Relaxed structures: P63mc BeO(10-10) on I-4 BPO4(100)

5 cells of BeO(10-10) on 2 of BPO4(100), with [0001] along [010]; the film is strained by −1.1% and −1.3% in the plane and +0.6% along its normal. The learned potential PET-MAD placed the film on the substrate, for up to three pairs of terminations. DFT then relaxed up to 6 Å on each side of the interface, with the rest of the substrate held and the rest of the film rigid, and the same atoms of each slab alone.

The interface (18 B, 70 Be, 142 O and 18 P atoms), relaxed in r2SCAN+rVV10:
248
Lattice="4.3084 0 0 0 13.2969 0 0 0 50.4" pbc="T T F"
O 2.772 2.576 7.133
O 2.772 9.225 7.133
O 0.926 0.884 7.738
O 0.926 7.532 7.738
P 2.16 1.774 8.168
P 2.16 8.423 8.168
B 0.087 0.277 8.627
B 0.087 6.925 8.627
O 3.114 0.647 8.829
O 3.114 7.295 8.829
O 1.556 2.471 9.435
O 0.59 5.855 9.356
O 1.556 9.119 9.435
O 0.59 12.504 9.356
O 3.186 4.144 9.845
O 3.186 10.792 9.845
B 2.149 3.299 10.44
B 2.149 9.948 10.44
P 4.288 4.974 10.482
P 4.288 11.622 10.482
O 1.113 4.141 11.067
O 1.113 10.789 11.067
O 2.775 2.506 11.514
O 2.775 9.154 11.514
O 3.686 5.829 11.598
O 3.686 12.477 11.598
O 1.037 0.816 12.013
O 1.037 7.464 12.013
B 4.308 0 12.641
P 2.155 1.666 12.631
B 4.308 6.649 12.641
P 2.155 8.314 12.631
O 3.267 0.819 13.258
O 3.267 7.467 13.258
O 0.619 5.829 13.68
O 0.619 12.478 13.68
O 1.535 2.505 13.751
O 1.535 9.154 13.751
O 3.196 4.143 14.174
O 3.196 10.792 14.174
B 2.154 3.324 14.793
P 0 4.986 14.793
B 2.154 9.973 14.793
P 0 11.635 14.793
O 1.113 4.143 15.412
O 1.113 10.792 15.412
O 2.773 2.505 15.834
O 2.773 9.154 15.834
O 3.689 5.829 15.906
O 3.689 12.478 15.906
O 1.042 0.819 16.328
O 1.042 7.467 16.328
B 0 0 16.947
P 2.154 1.662 16.947
B 0 6.648 16.947
P 2.154 8.311 16.947
O 3.267 0.819 17.566
O 3.267 7.467 17.566
O 0.619 5.829 17.988
O 0.619 12.478 17.988
O 1.535 2.505 18.06
O 1.535 9.154 18.06
O 3.196 4.143 18.482
O 3.196 10.792 18.482
B 2.154 3.324 19.101
P 0 4.986 19.101
B 2.154 9.973 19.101
P 0 11.635 19.101
O 1.113 4.143 19.721
O 1.113 10.792 19.721
O 2.773 2.505 20.143
O 2.773 9.154 20.143
O 3.689 5.829 20.214
O 3.689 12.478 20.214
O 1.042 0.819 20.636
O 1.042 7.467 20.636
B 0.001 0.005 21.246
P 2.151 1.67 21.269
B 0.002 6.645 21.257
P 2.157 8.308 21.257
O 3.271 0.819 21.882
O 3.273 7.462 21.88
O 0.616 5.825 22.309
O 0.64 12.484 22.276
O 1.535 2.513 22.389
O 1.529 9.148 22.366
O 3.211 10.784 22.748
O 3.174 4.164 22.877
P 0.012 4.993 23.445
B 2.176 9.959 23.405
P 0.035 11.599 23.363
B 2.137 3.303 23.487
O 1.144 10.787 24.003
O 1.097 4.14 24.081
O 2.789 9.165 24.417
O 2.718 2.47 24.495
O 3.737 12.439 24.513
O 3.751 5.896 24.572
O 1.303 0.491 25.029
O 1.21 7.38 25.077
B 0.006 0.159 25.256
B 4.245 6.977 25.298
P 2.222 1.628 25.705
P 2.19 8.499 25.694
O 3.502 0.844 26.08
O 3.392 7.622 26.126
O 1.605 9.368 26.699
O 1.582 2.311 26.817
O 4.012 4.443 28.51
Be 1.21 9.723 28.545
O 3.995 9.742 28.52
O 4.011 12.42 28.466
Be 1.198 1.836 28.581
O 3.986 1.794 28.57
O 4.033 7.087 28.567
Be 1.174 4.431 28.792
Be 1.172 12.415 28.769
Be 1.183 7.096 28.855
O 1.827 0.464 29.21
Be 3.473 0.46 29.184
Be 3.467 3.11 29.214
Be 3.487 5.756 29.211
Be 3.486 8.439 29.218
O 1.831 11.072 29.209
Be 3.474 11.074 29.153
O 1.83 3.125 29.307
O 1.849 5.759 29.279
O 1.844 8.425 29.281
O 3.989 0.442 30.831
Be 1.3 0.461 30.848
Be 1.302 11.075 30.842
O 3.991 11.09 30.821
Be 1.3 3.096 30.878
O 3.991 3.115 30.856
Be 1.305 5.761 30.91
O 3.998 5.763 30.852
Be 1.307 8.449 30.875
O 3.997 8.429 30.853
O 1.837 1.772 31.626
Be 3.476 1.774 31.607
O 1.839 4.436 31.638
Be 3.477 4.432 31.623
O 1.84 7.102 31.627
Be 3.48 7.101 31.617
O 1.841 9.766 31.625
Be 3.48 9.767 31.606
O 1.834 12.415 31.603
Be 3.475 12.414 31.601
Be 1.313 1.78 33.183
O 3.991 1.778 33.177
Be 1.313 4.44 33.183
O 3.991 4.437 33.177
Be 1.313 7.099 33.183
O 3.991 7.097 33.177
Be 1.313 9.758 33.183
O 3.991 9.756 33.177
Be 1.313 12.418 33.183
O 3.991 12.415 33.177
O 1.837 0.449 33.97
Be 3.467 0.45 33.964
O 1.837 3.108 33.97
Be 3.467 3.11 33.964
O 1.837 5.768 33.97
Be 3.467 5.769 33.964
O 1.837 8.427 33.97
Be 3.467 8.428 33.964
O 1.837 11.086 33.97
Be 3.467 11.088 33.964
O 3.991 0.448 35.519
Be 1.313 0.451 35.524
Be 1.313 3.11 35.524
O 3.991 3.108 35.519
Be 1.313 5.769 35.524
O 3.991 5.767 35.519
Be 1.313 8.429 35.524
O 3.991 8.426 35.519
Be 1.313 11.088 35.524
O 3.991 11.086 35.519
O 1.837 1.778 36.311
Be 3.467 1.78 36.305
O 1.837 4.438 36.311
Be 3.467 4.439 36.305
O 1.837 7.097 36.311
Be 3.467 7.099 36.305
O 1.837 9.757 36.311
Be 3.467 9.758 36.305
O 1.837 12.416 36.311
Be 3.467 12.418 36.305
Be 1.313 1.78 37.866
O 3.991 1.778 37.86
Be 1.313 4.44 37.866
O 3.991 4.437 37.86
Be 1.313 7.099 37.866
O 3.991 7.097 37.86
Be 1.313 9.758 37.866
O 3.991 9.756 37.86
Be 1.313 12.418 37.866
O 3.991 12.415 37.86
Be 3.467 0.45 38.647
Be 3.467 3.11 38.647
Be 3.467 5.769 38.647
Be 3.467 8.428 38.647
Be 3.467 11.088 38.647
O 1.837 0.449 38.653
O 1.837 3.108 38.653
O 1.837 5.768 38.653
O 1.837 8.427 38.653
O 1.837 11.086 38.653
Be 1.323 0.449 40.215
O 3.995 0.45 40.2
Be 1.323 3.109 40.215
O 3.995 3.109 40.2
Be 1.323 5.768 40.215
O 3.995 5.769 40.2
Be 1.323 8.427 40.215
O 3.995 8.428 40.2
Be 1.323 11.087 40.215
O 3.995 11.088 40.2
Be 3.455 1.78 40.939
Be 3.455 4.439 40.939
Be 3.455 7.099 40.939
Be 3.455 9.758 40.939
Be 3.455 12.418 40.939
O 1.841 1.779 40.981
O 1.841 4.438 40.981
O 1.841 7.097 40.981
O 1.841 9.757 40.981
O 1.841 12.416 40.981
Be 1.325 1.779 42.638
O 3.996 1.779 42.558
Be 1.325 4.439 42.638
O 3.996 4.439 42.558
Be 1.325 7.098 42.638
O 3.996 7.098 42.558
Be 1.325 9.758 42.638
O 3.996 9.757 42.558
Be 1.325 12.417 42.638
O 3.996 12.417 42.558
Be 3.331 0.45 43.056
Be 3.331 3.109 43.056
Be 3.331 5.769 43.056
Be 3.331 8.428 43.056
Be 3.331 11.087 43.056
O 1.857 0.449 43.297
O 1.857 3.109 43.297
O 1.857 5.768 43.297
O 1.857 8.428 43.297
O 1.857 11.087 43.297

The strained slab of P63mc BeO(10-10) alone (70 Be and 70 O atoms), relaxed in r2SCAN+rVV10:
140
Lattice="4.3084 0 0 0 13.2969 0 0 0 28" pbc="T T F"
O 4.036 1.766 6.608
O 4.036 4.425 6.608
O 4.036 7.084 6.608
O 4.036 9.744 6.608
O 4.036 12.403 6.608
Be 1.2 1.766 6.838
Be 1.2 4.425 6.838
Be 1.2 7.085 6.838
Be 1.2 9.744 6.838
Be 1.2 12.403 6.838
O 1.863 0.436 7.341
Be 3.503 0.436 7.258
O 1.863 3.095 7.341
Be 3.503 3.095 7.258
O 1.863 5.755 7.341
Be 3.503 5.755 7.258
O 1.863 8.414 7.341
Be 3.503 8.414 7.258
O 1.863 11.074 7.341
Be 3.503 11.073 7.258
O 4.021 0.436 8.928
O 4.021 3.095 8.928
O 4.021 5.754 8.927
O 4.021 8.414 8.928
O 4.021 11.073 8.928
Be 1.328 0.436 8.964
Be 1.328 3.095 8.964
Be 1.328 5.755 8.964
Be 1.328 8.414 8.964
Be 1.328 11.073 8.964
O 1.865 1.766 9.71
Be 3.506 1.765 9.693
O 1.865 4.425 9.71
Be 3.506 4.425 9.693
O 1.865 7.084 9.71
Be 3.506 7.084 9.693
O 1.865 9.744 9.71
Be 3.506 9.744 9.693
O 1.865 12.403 9.71
Be 3.506 12.403 9.693
Be 1.339 1.767 11.267
O 4.018 1.764 11.262
Be 1.339 4.426 11.267
O 4.018 4.424 11.262
Be 1.339 7.085 11.267
O 4.018 7.083 11.262
Be 1.339 9.745 11.267
O 4.018 9.743 11.262
Be 1.339 12.404 11.267
O 4.018 12.402 11.262
Be 3.494 0.437 12.048
Be 3.494 3.096 12.048
Be 3.494 5.755 12.048
Be 3.494 8.415 12.048
Be 3.494 11.074 12.048
O 1.864 0.435 12.054
O 1.864 3.095 12.054
O 1.864 5.754 12.054
O 1.864 8.413 12.054
O 1.864 11.073 12.054
Be 1.339 0.437 13.609
O 4.018 0.435 13.604
Be 1.339 3.096 13.609
O 4.018 3.094 13.604
Be 1.339 5.756 13.609
O 4.018 5.753 13.604
Be 1.339 8.415 13.609
O 4.018 8.413 13.604
Be 1.339 11.075 13.609
O 4.018 11.072 13.604
O 1.864 1.765 14.396
Be 3.494 1.766 14.39
O 1.864 4.424 14.396
Be 3.494 4.426 14.39
O 1.864 7.084 14.396
Be 3.494 7.085 14.39
O 1.864 9.743 14.396
Be 3.494 9.745 14.39
O 1.864 12.402 14.396
Be 3.494 12.404 14.39
O 4.018 1.764 15.945
O 4.018 4.424 15.945
O 4.018 7.083 15.945
O 4.018 9.743 15.945
O 4.018 12.402 15.945
Be 1.339 1.767 15.951
Be 1.339 4.426 15.951
Be 1.339 7.085 15.951
Be 1.339 9.745 15.951
Be 1.339 12.404 15.951
O 1.864 0.435 16.738
Be 3.494 0.437 16.732
O 1.864 3.095 16.738
Be 3.494 3.096 16.732
O 1.864 5.754 16.738
Be 3.494 5.755 16.732
O 1.864 8.413 16.738
Be 3.494 8.415 16.732
O 1.864 11.073 16.738
Be 3.494 11.074 16.732
Be 1.35 0.436 18.3
O 4.022 0.436 18.285
Be 1.35 3.095 18.3
O 4.022 3.096 18.285
Be 1.35 5.754 18.3
O 4.022 5.755 18.285
Be 1.35 8.414 18.3
O 4.022 8.415 18.285
Be 1.35 11.073 18.3
O 4.022 11.074 18.285
Be 3.481 1.766 19.024
Be 3.481 4.426 19.024
Be 3.481 7.085 19.024
Be 3.481 9.745 19.024
Be 3.481 12.404 19.024
O 1.868 1.765 19.066
O 1.868 4.425 19.066
O 1.868 7.084 19.066
O 1.868 9.743 19.066
O 1.868 12.403 19.066
O 4.023 1.765 20.643
O 4.023 4.425 20.643
O 4.023 7.084 20.643
O 4.023 9.744 20.643
O 4.023 12.403 20.643
Be 1.352 1.766 20.723
Be 1.352 4.425 20.723
Be 1.352 7.085 20.723
Be 1.352 9.744 20.723
Be 1.352 12.403 20.723
Be 3.358 0.436 21.141
Be 3.358 3.096 21.141
Be 3.358 5.755 21.141
Be 3.358 8.414 21.141
Be 3.358 11.074 21.141
O 1.883 0.436 21.382
O 1.883 3.095 21.382
O 1.883 5.754 21.382
O 1.883 8.414 21.382
O 1.883 11.073 21.382
